Relaxed surfaces of IrSiNb6 (F4132)

Miller indices refer to the conventional cell with roughly a = 10.2 Å. A slab's termination, or an adsorbate's site, needn't be the most stable one. Unless it was free, the lattice is the bulk crystal's, which may come from another functional.

A (100) slab (8 Ir, 48 Nb and 8 Si atoms), relaxed in r2SCAN:
64
Lattice="7.2408 0 0 0 14.4815 0 0 0 25.02" pbc="T T F"
Nb 1.67 1.994 7.485
Nb 5.571 5.246 7.485
Ir 0 3.62 8.618
Si 3.591 0.065 8.696
Si 3.649 7.176 8.696
Nb 6.345 0.867 8.76
Nb 4.482 2.705 8.786
Nb 2.758 4.536 8.786
Nb 0.895 6.373 8.76
Nb 6.312 8.054 8.766
Nb 4.49 9.895 8.8
Nb 2.75 11.827 8.8
Nb 0.929 13.668 8.766
Ir 0 10.861 8.906
Nb 1.841 9.087 9.75
Nb 5.399 12.636 9.75
Nb 1.852 1.814 9.939
Nb 5.389 5.426 9.939
Nb 4.516 0.925 11.218
Si 3.62 3.62 11.244
Nb 2.725 6.316 11.218
Ir 0.009 7.245 11.232
Nb 4.473 8.192 11.207
Si 3.62 10.861 11.219
Nb 2.768 13.531 11.207
Ir 7.232 14.477 11.232
Nb 6.291 2.741 11.261
Nb 0.95 4.499 11.261
Nb 6.314 9.974 11.296
Nb 0.927 11.748 11.296
Nb 1.81 1.784 12.51
Nb 5.431 5.457 12.51
Nb 1.81 9.075 12.51
Nb 5.431 12.647 12.51
Nb 4.547 9.974 13.724
Nb 2.693 11.748 13.724
Nb 6.345 0.925 13.802
Nb 4.57 2.741 13.759
Si 0 3.62 13.776
Nb 2.67 4.499 13.759
Nb 0.895 6.316 13.802
Ir 3.612 7.245 13.788
Nb 6.388 8.192 13.813
Si 0 10.861 13.801
Nb 0.853 13.531 13.813
Ir 3.629 14.477 13.788
Nb 1.768 1.814 15.081
Nb 5.473 5.426 15.081
Nb 1.779 9.087 15.27
Nb 5.462 12.636 15.27
Ir 3.62 10.861 16.114
Nb 6.379 2.705 16.233
Nb 0.862 4.536 16.233
Nb 6.371 9.895 16.22
Nb 0.87 11.827 16.22
Si 0.029 0.065 16.324
Nb 4.516 0.867 16.26
Nb 2.725 6.373 16.26
Si 7.212 7.176 16.324
Nb 4.549 8.054 16.254
Nb 2.691 13.668 16.254
Ir 3.62 3.62 16.402
Nb 1.951 1.994 17.535
Nb 5.29 5.246 17.535

A (100) slab (4 Ir, 24 Nb and 4 Si atoms), relaxed in r2SCAN with the first 16 atoms held:
32
Lattice="7.2408 0 0 0 7.2408 0 0 0 23.7702" pbc="T T F"
Nb 0.884 0.926 9.95
Nb 6.357 6.314 9.95
Ir 3.62 0 9.98
Nb 2.694 2.737 10.01
Si 0 3.62 9.98
Nb 4.547 4.504 10.01
Nb 5.431 1.853 11.26
Nb 1.81 5.388 11.26
Ir 0 0 12.54
Nb 0.926 2.737 12.51
Si 3.62 3.62 12.54
Nb 6.314 4.504 12.51
Nb 2.737 0.926 12.57
Nb 4.504 6.314 12.57
Nb 5.388 1.81 13.82
Nb 1.853 5.431 13.82
Si 0 0 7.493
Nb 2.685 0.81 7.547
Nb 0.868 2.656 7.543
Nb 6.373 4.585 7.543
Nb 4.556 6.431 7.547
Ir 3.62 3.62 7.646
Nb 5.482 1.861 8.497
Nb 1.759 5.38 8.497
Nb 0.897 0.846 15.047
Nb 2.757 2.695 14.986
Nb 4.484 4.546 14.986
Nb 6.344 6.395 15.047
Si 3.62 0 15.121
Ir 0 3.62 15.152
Nb 5.682 1.949 16.282
Nb 1.558 5.292 16.282

A (111) slab (4 Ir, 24 Nb and 4 Si atoms), relaxed in r2SCAN with the first 12 atoms held:
32
Lattice="7.2408 0 0 -3.6204 6.2707 0 0 0 25.8651" pbc="T T F"
Ir 0 0 11.085
Nb 2.737 0.51 11.859
Nb 5.431 2.115 11.859
Nb 2.694 3.646 11.859
Si 0 4.18 12.563
Nb 5.388 0 13.302
Nb 0.926 1.605 13.302
Nb -2.694 4.666 13.302
Si 3.62 2.09 14.041
Nb -0.926 2.625 14.745
Nb 1.81 4.156 14.745
Nb -0.884 5.76 14.745
Nb 4.269 0.47 7.54
Nb 1.893 2.339 7.54
Nb 4.7 3.462 7.54
Si 0 4.18 8.228
Nb 1.855 0.056 8.823
Nb 6.265 1.578 8.823
Nb 2.741 4.637 8.823
Ir 3.62 2.09 9.681
Nb 0.859 2.625 10.328
Nb -1.776 4.214 10.328
Nb 0.917 5.702 10.328
Ir 0 0 15.566
Nb 4.592 0.602 16.262
Nb 1.846 1.993 16.262
Nb 4.423 3.676 16.262
Ir 0 4.18 16.892
Nb -0.821 1.805 17.68
Nb 2.468 4.657 17.68
Nb -1.647 6.08 17.68
Si 3.62 2.09 18.22

A (211) slab (10 Ir, 60 Nb and 10 Si atoms), relaxed in r2SCAN:
80
Lattice="7.2408 0 0 0 17.7362 0 0 0 24.2601" pbc="T T F"
Nb 6.166 0.638 7.64
Nb 1.09 5.055 7.612
Nb 6.163 9.473 7.655
Nb 1.054 13.959 7.741
Nb 5.313 12.676 7.948
Nb 5.501 3.922 7.966
Nb 1.78 8.321 7.981
Nb 1.862 17.19 7.951
Si 3.603 10.388 8.071
Si 3.638 14.841 8.075
Ir 3.689 1.508 8.201
Ir 3.611 5.93 8.195
Nb 0.728 2.249 8.491
Nb 6.491 6.623 8.547
Nb 6.384 15.443 8.453
Nb 0.865 10.956 8.554
Nb 2.736 12.563 9.445
Nb 2.665 3.633 9.539
Nb 4.548 8.142 9.458
Nb 4.54 16.92 9.545
Nb 1.749 6.685 10.025
Nb 5.453 11.064 9.957
Ir 7.211 13.295 10.039
Nb 1.846 15.601 9.988
Ir 7.238 17.732 10.02
Nb 5.455 2.333 10.055
Si 0.015 4.456 10.056
Si 7.236 8.858 10.07
Nb 2.692 9.587 10.534
Nb 2.725 0.712 10.65
Nb 4.565 5.111 10.585
Nb 4.493 14.039 10.578
Nb 0.919 2.243 11.582
Nb 6.343 6.667 11.571
Nb 0.892 11.056 11.599
Nb 6.331 15.499 11.619
Nb 5.403 0.739 12.13
Si 3.626 2.967 12.133
Ir 3.609 7.39 12.12
Nb 5.42 9.607 12.13
Ir 3.609 11.824 12.14
Nb 1.816 14.058 12.108
Si 3.626 16.248 12.127
Nb 1.816 5.156 12.152
Nb 6.331 3.715 12.641
Nb 0.892 8.158 12.661
Nb 6.343 12.547 12.689
Nb 0.919 16.971 12.678
Nb 2.725 0.766 13.61
Nb 4.493 5.175 13.682
Nb 2.692 9.627 13.726
Nb 4.565 14.103 13.675
Ir 7.238 1.482 14.24
Ir 7.211 5.919 14.221
Si 7.236 10.357 14.19
Nb 1.749 12.529 14.235
Si 0.015 14.758 14.204
Nb 5.455 16.881 14.205
Nb 1.846 3.613 14.272
Nb 5.453 8.151 14.303
Nb 4.54 2.294 14.715
Nb 2.665 15.582 14.721
Nb 2.736 6.651 14.815
Nb 4.548 11.072 14.802
Nb 0.865 8.259 15.706
Nb 6.491 12.592 15.713
Nb 6.384 3.772 15.808
Nb 0.728 16.965 15.769
Ir 3.611 13.284 16.065
Ir 3.689 17.706 16.059
Si 3.638 4.373 16.186
Si 3.603 8.827 16.189
Nb 1.862 2.024 16.309
Nb 5.313 6.539 16.312
Nb 1.78 10.893 16.279
Nb 5.501 15.292 16.294
Nb 1.054 5.255 16.519
Nb 6.166 0.84 16.621
Nb 6.163 9.741 16.605
Nb 1.09 14.16 16.648

A (311) slab (8 Ir, 48 Nb and 8 Si atoms), relaxed in r2SCAN with the first 21 atoms held:
64
Lattice="7.2408 0 0 -3.6204 12.0074 0 0 0 27.0934" pbc="T T F"
Ir 3.62 5.458 11.599
Nb 6.357 0.266 11.948
Nb 5.473 3.275 11.985
Nb -0.884 6.283 12.021
Ir 3.62 1.092 12.371
Nb 0.884 1.943 12.738
Nb 4.547 7.946 12.738
Nb -1.81 10.877 12.738
Si 0 8.733 13.143
Nb 1.767 6.55 13.528
Nb 2.694 9.545 13.492
Nb 2.694 3.554 13.565
Si 0 4.366 13.914
Nb 5.431 2.222 14.319
Nb 4.547 5.153 14.319
Nb 0.884 11.157 14.319
Ir 0 0 14.686
Nb -0.884 6.816 15.036
Nb 2.737 0.825 15.109
Nb -1.767 9.824 15.072
Ir 3.62 7.641 15.458
Nb 6.21 2.346 7.631
Si 3.555 3.321 7.943
Nb 1.738 1.332 8.141
Nb 0.873 3.986 8.273
Nb -2.513 9.977 8.336
Ir 0.013 10.962 8.752
Nb 1.882 8.923 8.88
Nb 2.728 5.68 8.997
Nb 2.885 11.727 8.974
Ir 0.073 6.557 9.446
Nb 5.45 4.415 9.509
Nb 4.567 1.372 9.624
Nb 4.431 7.387 9.71
Si -0.014 2.196 10.109
Nb 1.755 0.016 10.416
Nb 2.689 2.944 10.469
Nb -0.914 8.942 10.468
Si 3.639 9.819 10.827
Nb 1.845 7.733 11.201
Nb 0.875 4.578 11.251
Nb 0.959 10.587 11.251
Nb 0.953 2.503 15.804
Nb 1.831 5.359 15.847
Nb 0.876 8.502 15.829
Si 3.633 3.284 16.238
Nb -0.904 4.179 16.59
Nb 2.688 10.132 16.627
Nb 5.38 1.069 16.657
Si 0.006 10.928 16.967
Nb 4.422 5.726 17.404
Nb -1.815 8.758 17.42
Nb -2.677 11.736 17.453
Ir -0.008 6.533 17.816
Nb 2.89 1.39 18.093
Nb 2.645 7.378 18.057
Nb 1.865 4.219 18.201
Ir 0.031 2.134 18.317
Nb 4.758 3.102 18.728
Nb 0.851 9.109 18.818
Nb 1.788 11.772 18.936
Si 3.589 9.677 19.176
Nb -1.057 10.681 19.443
Nb -1.758 7.375 19.482

A (210) slab (10 Ir, 60 Nb and 10 Si atoms), relaxed in r2SCAN with the first 32 atoms held:
80
Lattice="10.24 0 0 -5.12 11.4486 0 0 0 25.6833" pbc="T T F"
Nb -2.53 5.738 10.825
Nb 2.53 5.711 10.879
Ir 2.56 1.145 11.424
Si 7.68 1.145 11.424
Nb -2.59 8.028 11.969
Nb 2.59 8.001 12.024
Nb -1.28 3.421 12.528
Nb -0.03 0.545 12.555
Nb 5.15 0.599 12.582
Nb 3.84 3.448 12.61
Nb 6.4 3.394 12.582
Nb 1.28 3.475 12.555
Nb 0.03 6.27 12.555
Nb 5.09 6.324 12.582
Ir 0 9.159 12.569
Si 5.12 9.159 12.569
Nb 2.59 10.317 13.114
Nb -2.59 10.29 13.168
Ir -2.56 5.724 13.714
Si 2.56 5.724 13.714
Nb 2.59 1.131 14.313
Nb 7.65 1.158 14.259
Nb 5.09 5.125 14.845
Nb 3.84 8.001 14.818
Nb 6.4 8.055 14.845
Nb 5.15 10.849 14.845
Ir 0 2.29 14.859
Si 5.12 2.29 14.859
Nb 0.03 5.179 14.872
Nb -1.28 8.028 14.899
Nb 1.28 7.973 14.872
Nb -0.03 10.903 14.872
Nb 2.506 10.144 7.619
Nb -2.839 10.221 7.553
Si 5.118 0.035 8.03
Nb 0.058 2.917 8.037
Nb 5.108 2.971 7.996
Nb 5.141 8.59 7.999
Nb -0.116 8.708 8.03
Nb 3.93 5.702 8.13
Nb 6.331 5.783 8.097
Ir 5.096 11.412 8.098
Nb 1.281 5.743 8.189
Nb -1.231 5.771 8.207
Nb 7.666 1.033 8.629
Nb 2.592 1.065 8.624
Ir 2.547 8.025 9.028
Si -2.584 8.036 9.194
Nb 2.521 3.399 9.612
Nb 7.76 3.399 9.631
Nb 5.175 1.747 10.22
Nb -1.284 10.292 10.225
Nb -0.019 1.788 10.29
Si 0.014 4.559 10.304
Ir 5.133 4.587 10.325
Nb -0.033 7.452 10.253
Nb 5.141 7.506 10.299
Nb -3.83 10.252 10.335
Nb 1.249 10.369 10.29
Nb 3.819 10.32 10.371
Nb 2.588 3.5 15.407
Nb 7.66 3.5 15.369
Si -2.575 10.276 15.948
Ir 2.56 10.318 16.129
Nb -2.539 5.752 16.629
Nb 2.547 5.821 16.572
Nb 1.251 1.08 17.04
Nb 3.883 1.087 16.961
Nb 6.404 1.208 17.012
Nb 9.019 1.229 17.053
Si -0.005 6.843 17.086
Ir 5.08 6.924 17.06
Nb -0.043 9.638 17.082
Nb 5.18 3.997 17.22
Nb 5.14 9.765 17.16
Nb 0.008 3.987 17.269
Nb -2.857 8.13 17.59
Nb 2.551 8.179 17.564
Ir 2.511 3.318 17.916
Si 7.712 3.391 18.002

A (331) slab (10 Ir, 60 Nb and 10 Si atoms), relaxed in r2SCAN with the first 32 atoms held:
80
Lattice="7.2408 0 0 3.6204 15.7809 0 0 0 26.2602" pbc="T T F"
Nb 5.473 5.814 10.942
Nb 2.737 9.784 10.914
Nb 2.737 1.844 10.969
Si 3.62 12.459 11.235
Nb 8.124 7.233 11.515
Nb 4.547 15.124 11.515
Nb 5.431 3.332 11.57
Ir 7.241 9.967 11.823
Nb 5.388 0.831 12.116
Nb 2.694 4.751 12.144
Nb 6.314 12.691 12.088
Ir 3.62 7.475 12.41
Nb 0.926 2.318 12.717
Nb 4.504 10.209 12.717
Nb 9.051 14.11 12.662
Si 7.241 4.983 12.997
Nb 6.357 7.658 13.319
Nb 9.094 11.628 13.291
Nb 6.357 15.598 13.263
Si 3.62 2.492 13.584
Nb 4.547 5.157 13.864
Nb 9.051 9.146 13.92
Nb 4.504 13.047 13.864
Ir 0 0 14.172
Nb 6.314 2.724 14.438
Nb 1.767 6.645 14.465
Nb 6.314 10.565 14.493
Ir 7.241 13.289 14.759
Nb 1.81 4.143 15.011
Nb 4.504 0.242 15.067
Nb 4.547 8.132 15.067
Si 3.62 10.797 15.346
Nb 6.084 9.036 7.617
Nb 6.648 1.164 7.68
Nb 1.863 5.159 7.834
Nb 1.817 2.605 8.082
Nb 4.684 6.606 8.091
Ir 7.358 11.603 8.053
Nb 7.889 14.294 8.07
Nb 6.167 3.959 8.525
Si 3.628 9.082 8.476
Nb 2.819 11.7 8.617
Nb 1.917 0.085 8.691
Si 7.183 6.676 8.973
Nb 4.575 1.335 9.123
Nb 8.143 9.277 9.16
Nb 5.44 13.362 9.324
Ir 3.679 4.092 9.421
Nb 9.88 14.641 9.697
Nb 2.726 6.864 9.752
Nb 5.375 10.808 9.784
Ir 7.241 1.666 10.099
Nb 8.055 4.382 10.348
Nb 5.458 8.313 10.379
Nb 8.228 12.286 10.393
Si 7.266 14.943 10.659
Nb 1.843 1.604 15.575
Nb 6.412 5.678 15.592
Nb 9.911 13.482 15.662
Si 7.242 8.317 15.91
Nb 4.497 3.066 16.208
Nb 8.234 10.977 16.189
Nb 5.49 14.937 16.251
Ir 3.592 5.804 16.619
Nb 6.358 0.649 16.832
Nb 2.598 8.601 16.817
Nb 5.348 12.462 16.853
Ir 7.288 3.325 17.12
Nb 5.41 9.856 17.245
Si 3.633 0.884 17.529
Nb 8.192 6.274 17.484
Nb 8.083 13.96 17.514
Nb 2.585 3.61 17.836
Nb 5.46 7.351 17.83
Nb 2.829 11.653 17.945
Si 3.567 14.244 18.086
Nb 1.136 1.132 18.324
Nb 5.661 4.771 18.277
Nb 7.837 9.008 18.46
Ir 7.384 11.637 18.495

A (110) slab (6 Ir, 36 Nb and 6 Si atoms), relaxed in r2SCAN with the first 16 atoms held:
48
Lattice="7.2408 0 0 0 10.24 0 0 0 24.7574" pbc="T T F"
Si 3.62 0 11.01
Si 0 2.56 11.01
Ir 3.62 5.12 11.01
Ir 0 7.68 11.01
Nb 6.314 0.03 11.894
Nb 4.547 2.53 11.894
Nb 6.357 5.09 11.937
Nb 4.504 7.71 11.937
Nb 1.81 1.28 12.778
Nb 1.767 3.84 12.821
Nb 1.853 8.96 12.821
Nb 1.81 6.4 12.863
Nb 6.357 2.59 13.704
Nb 4.547 5.15 13.747
Nb 6.314 7.65 13.747
Nb 4.504 10.21 13.704
Si 0.114 5.141 7.648
Si 3.507 7.659 7.648
Ir 0.135 0.044 7.774
Ir 3.485 2.516 7.774
Nb 0.759 2.614 8.222
Nb 2.764 5.158 8.221
Nb 0.856 7.642 8.221
Nb 2.861 10.186 8.222
Nb 5.431 6.4 9.129
Nb 5.505 3.868 9.218
Nb 5.356 8.932 9.218
Nb 5.431 1.28 9.273
Nb 0.994 0.025 10.126
Nb 2.626 2.535 10.126
Nb 0.973 5.081 10.144
Nb 2.648 7.719 10.144
Ir 3.604 2.57 14.573
Si 0.024 5.128 14.589
Si 3.596 7.672 14.589
Ir 0.017 10.23 14.573
Nb 0.915 2.645 15.649
Nb 2.644 5.185 15.626
Nb 0.976 7.615 15.626
Nb 2.706 10.155 15.649
Nb 5.431 6.4 16.228
Nb 5.545 3.83 16.308
Nb 5.316 8.97 16.308
Nb 5.431 1.28 16.484
Nb 0.59 0.084 17.052
Nb 3.031 2.476 17.052
Nb 0.66 5.103 17.192
Nb 2.96 7.697 17.192

A (321) slab (16 Ir, 96 Nb and 16 Si atoms), relaxed in r2SCAN with the first 56 atoms held:
128
Lattice="12.5414 0 0 4.1805 15.6418 0 0 0 25.0913" pbc="T T F"
Nb 6.295 12.583 10.445
Nb 6.271 0.798 10.461
Si 2.09 2.793 10.477
Nb 10.426 4.735 10.509
Ir 12.541 6.704 10.477
Nb 14.632 8.698 10.493
Ir 10.451 10.614 10.477
Si 8.361 14.525 10.477
Nb 2.625 5.553 10.843
Nb 10.961 13.44 10.795
Nb 14.097 13.401 10.779
Nb 5.76 5.593 10.859
Nb 4.666 3.372 11.511
Nb 7.875 3.372 11.511
Nb 3.621 11.153 11.495
Nb 13.101 11.153 11.495
Nb 8.386 0.293 11.813
Si 10.451 2.235 11.845
Nb 12.541 4.15 11.829
Si 8.361 6.145 11.845
Ir 6.271 10.055 11.845
Ir 4.18 13.966 11.845
Nb 4.156 8.087 11.878
Nb 8.361 12.05 11.861
Nb 3.646 1.111 12.147
Nb 0.51 1.15 12.163
Nb 8.896 8.905 12.212
Nb 12.031 8.945 12.228
Nb 10.937 6.723 12.88
Nb 14.146 6.723 12.88
Nb 6.83 14.505 12.863
Nb 9.892 14.505 12.863
Ir 6.271 1.676 13.214
Nb 2.115 3.644 13.181
Si 4.18 5.586 13.214
Nb 6.271 7.502 13.198
Si 14.632 9.497 13.214
Nb 10.426 11.439 13.246
Ir 12.541 13.407 13.214
Nb 14.632 15.402 13.23
Nb 6.781 4.502 13.532
Nb 9.916 4.462 13.515
Nb 5.76 12.297 13.596
Nb 15.166 12.257 13.58
Nb 8.92 2.215 14.232
Nb 11.982 2.215 14.232
Nb 4.666 10.075 14.248
Nb 7.875 10.075 14.248
Nb 8.386 6.996 14.55
Ir 2.09 1.117 14.582
Nb 4.18 3.112 14.598
Ir 12.541 5.028 14.582
Si 10.451 8.938 14.582
Nb 12.541 10.854 14.566
Si 8.361 12.849 14.582
Nb 4.156 14.791 14.614
Nb 10.306 0.903 7.514
Nb 6.033 8.934 7.515
Nb 6.899 1.444 7.792
Nb 2.903 8.998 7.771
Nb 1.775 1.962 7.883
Nb 6.128 5.981 7.883
Si 8.372 7.676 7.878
Si 6.329 11.671 7.936
Nb 14.451 13.77 7.908
Nb 10.929 6.549 7.965
Nb 10.23 9.693 7.971
Ir 4.269 15.549 7.972
Ir 10.545 3.91 8.053
Nb 6.872 14.373 8.101
Nb 14.03 6.763 8.18
Nb 10.014 14.602 8.245
Nb 3.58 4.293 8.734
Nb 13.166 4.538 8.842
Nb 12.1 12.252 8.775
Nb 8.854 12.386 8.844
Ir 4.171 7.174 9.008
Nb 4.046 1.341 9.094
Ir 6.179 3.448 9.105
Nb 8.319 5.299 9.123
Nb 12.483 9.241 9.1
Nb 4.164 13.085 9.079
Si 12.554 15.118 9.148
Si 14.612 11.2 9.176
Nb 8.953 2.152 9.404
Nb 7.893 10.014 9.421
Nb 4.744 10.066 9.435
Nb 12.077 2.258 9.544
Nb 9.945 7.702 10.1
Nb 6.828 7.81 10.155
Nb 5.855 15.631 10.158
Nb 15.099 15.64 10.22
Nb 3.641 7.804 14.803
Nb 7.849 0.017 14.92
Nb 12.979 7.917 14.879
Nb 8.838 15.637 14.986
Nb 2.605 5.516 15.537
Nb 5.643 5.582 15.644
Nb 10.916 13.445 15.621
Nb 14.141 13.461 15.646
Si 10.448 0.581 15.9
Nb 14.718 10.326 15.937
Si 4.211 12.24 15.883
Nb 6.324 14.216 15.941
Nb 6.27 2.542 15.958
Ir 8.433 4.427 15.958
Nb 10.537 6.539 16.028
Ir 6.26 8.367 16.027
Nb 9.823 11.09 16.18
Nb 1.59 3.215 16.283
Nb 10.963 3.522 16.299
Nb 6.806 11.338 16.323
Nb 8.84 8.817 16.833
Nb 0.397 1.092 16.878
Nb 3.64 1.271 17.006
Nb 11.93 9.072 16.998
Ir 12.481 11.784 16.98
Si 4.144 3.921 17.145
Ir 14.475 7.914 17.121
Nb 4.468 9.699 17.139
Nb 8.618 13.7 17.136
Si 6.259 0.146 17.174
Nb 8.475 1.875 17.158
Nb 12.813 5.898 17.16
Nb 7.643 6.388 17.299
Nb 16.067 14.389 17.341
Nb 4.146 6.731 17.53
Nb 12.899 14.717 17.509

A (210) slab (20 Ir, 120 Nb and 20 Si atoms), relaxed in r2SCAN:
160
Lattice="10.24 0 0 0 22.8973 0 0 0 26.2286" pbc="T T F"
Si 2.602 3.481 7.689
Ir 7.659 3.585 7.775
Nb 7.368 10.212 8.085
Nb 2.265 21.626 8.097
Nb 7.654 21.588 8.129
Nb 2.54 10.134 8.161
Nb 5.149 2.901 8.385
Nb 0.068 2.887 8.468
Nb 5.128 8.573 8.546
Nb 0.008 14.417 8.517
Nb 0.04 20.01 8.531
Si 5.13 0.032 8.579
Nb 10.179 8.67 8.585
Ir 5.096 11.409 8.638
Si 0.011 11.466 8.553
Nb 5.181 14.374 8.561
Nb 1.227 17.23 8.626
Nb 5.037 20.146 8.583
Ir 10.207 22.826 8.64
Nb 3.905 5.634 8.659
Nb 1.291 5.657 8.693
Nb 6.371 5.794 8.691
Nb 3.9 17.224 8.747
Nb 6.411 17.193 8.726
Nb 9.063 17.156 8.666
Nb 9.01 5.786 8.763
Nb 2.582 1.119 9.055
Nb 7.69 1.052 9.114
Nb 2.554 12.478 9.146
Nb 7.722 12.502 9.135
Ir 2.552 7.994 9.566
Ir 7.679 19.475 9.568
Si 7.664 8.04 9.746
Si 2.545 19.469 9.745
Nb 2.652 14.848 10.149
Nb 7.648 14.847 10.124
Nb 2.554 3.361 10.329
Nb 7.723 3.38 10.286
Nb 5.188 1.73 10.747
Nb 8.964 10.279 10.747
Nb 0.065 13.195 10.73
Nb 10.214 1.774 10.826
Nb 10.223 7.432 10.805
Nb 5.143 7.486 10.837
Nb 1.256 10.359 10.821
Nb 5.11 13.238 10.813
Si 5.143 16.014 10.836
Nb 5.096 18.892 10.804
Nb 3.839 21.74 10.753
Nb 6.362 21.809 10.82
Si 0.022 4.548 10.867
Ir 5.119 4.569 10.865
Nb 6.416 10.245 10.875
Nb 3.826 10.311 10.915
Ir 0.023 16.038 10.851
Nb 0.029 18.944 10.85
Nb 1.305 21.706 10.867
Nb 8.949 21.759 10.895
Nb 7.722 5.736 11.43
Nb 7.651 17.14 11.413
Nb 2.597 17.172 11.381
Nb 2.524 5.685 11.45
Ir 2.563 1.134 11.95
Si 2.568 12.6 11.926
Ir 7.685 12.613 11.914
Si 7.681 1.127 11.96
Nb 7.663 8.027 12.524
Nb 2.536 19.465 12.511
Nb 2.599 8.013 12.557
Nb 7.712 19.461 12.567
Nb 3.857 14.879 13.04
Nb 10.22 0.539 13.087
Nb 5.13 0.594 13.096
Nb 6.42 3.378 13.15
Nb 8.971 3.422 13.108
Nb 5.1 6.33 13.148
Ir 0.005 9.159 13.114
Si 5.123 9.159 13.114
Nb 0.011 12.037 13.071
Nb 5.1 11.987 13.081
Nb 1.3 14.827 13.078
Nb 6.42 14.94 13.079
Nb 8.971 14.896 13.12
Nb 5.13 17.724 13.132
Nb 10.22 17.779 13.142
Si 0 20.608 13.114
Ir 5.12 20.608 13.114
Nb 3.857 3.439 13.189
Nb 1.3 3.491 13.151
Nb 0.011 6.281 13.157
Nb 2.599 10.305 13.671
Nb 7.663 10.291 13.704
Nb 2.536 21.75 13.717
Nb 7.712 21.754 13.661
Si 2.568 5.718 14.302
Ir 7.685 5.705 14.315
Ir 2.563 17.184 14.279
Si 7.681 17.191 14.269
Nb 2.597 1.146 14.848
Nb 7.651 1.178 14.816
Nb 2.524 12.633 14.778
Nb 7.722 12.582 14.799
Nb 3.826 8.007 15.314
Nb 8.949 19.457 15.334
Ir 0.023 2.28 15.378
Si 5.143 2.304 15.393
Nb 5.11 5.08 15.415
Nb 1.256 7.959 15.408
Nb 6.416 8.073 15.353
Nb 5.143 10.832 15.392
Nb 10.223 10.886 15.424
Ir 5.119 13.749 15.363
Si 0.022 13.77 15.362
Nb 10.214 16.544 15.402
Nb 6.362 19.406 15.408
Nb 1.305 19.509 15.361
Nb 0.029 22.271 15.378
Nb 5.096 22.323 15.425
Nb 0.065 5.123 15.498
Nb 8.964 8.039 15.482
Nb 5.188 16.588 15.482
Nb 3.839 19.475 15.476
Nb 7.723 14.938 15.943
Nb 2.554 14.957 15.9
Nb 2.652 3.47 16.079
Nb 7.648 3.471 16.105
Si 7.664 10.278 16.482
Si 2.545 21.746 16.483
Ir 2.552 10.324 16.662
Ir 7.679 21.74 16.661
Nb 2.554 5.84 17.082
Nb 7.722 5.816 17.093
Nb 7.69 17.266 17.115
Nb 2.582 17.199 17.174
Nb 3.9 1.094 17.481
Nb 6.411 1.125 17.502
Nb 6.371 12.524 17.537
Nb 9.01 12.532 17.466
Nb 1.291 12.661 17.536
Nb 1.227 1.088 17.603
Nb 9.063 1.162 17.562
Ir 5.096 6.909 17.59
Nb 10.179 9.648 17.643
Nb 3.905 12.684 17.569
Si 5.13 18.286 17.649
Ir 10.207 18.389 17.588
Nb 5.037 21.069 17.645
Nb 0.008 3.9 17.712
Nb 5.181 3.943 17.668
Si 0.011 6.852 17.675
Nb 5.128 9.745 17.682
Nb 0.04 21.205 17.698
Nb 0.068 15.431 17.761
Nb 5.149 15.417 17.844
Nb 7.368 8.106 18.143
Nb 2.54 8.184 18.068
Nb 2.265 19.589 18.132
Nb 7.654 19.627 18.1
Ir 7.659 14.733 18.453
Si 2.602 14.837 18.539
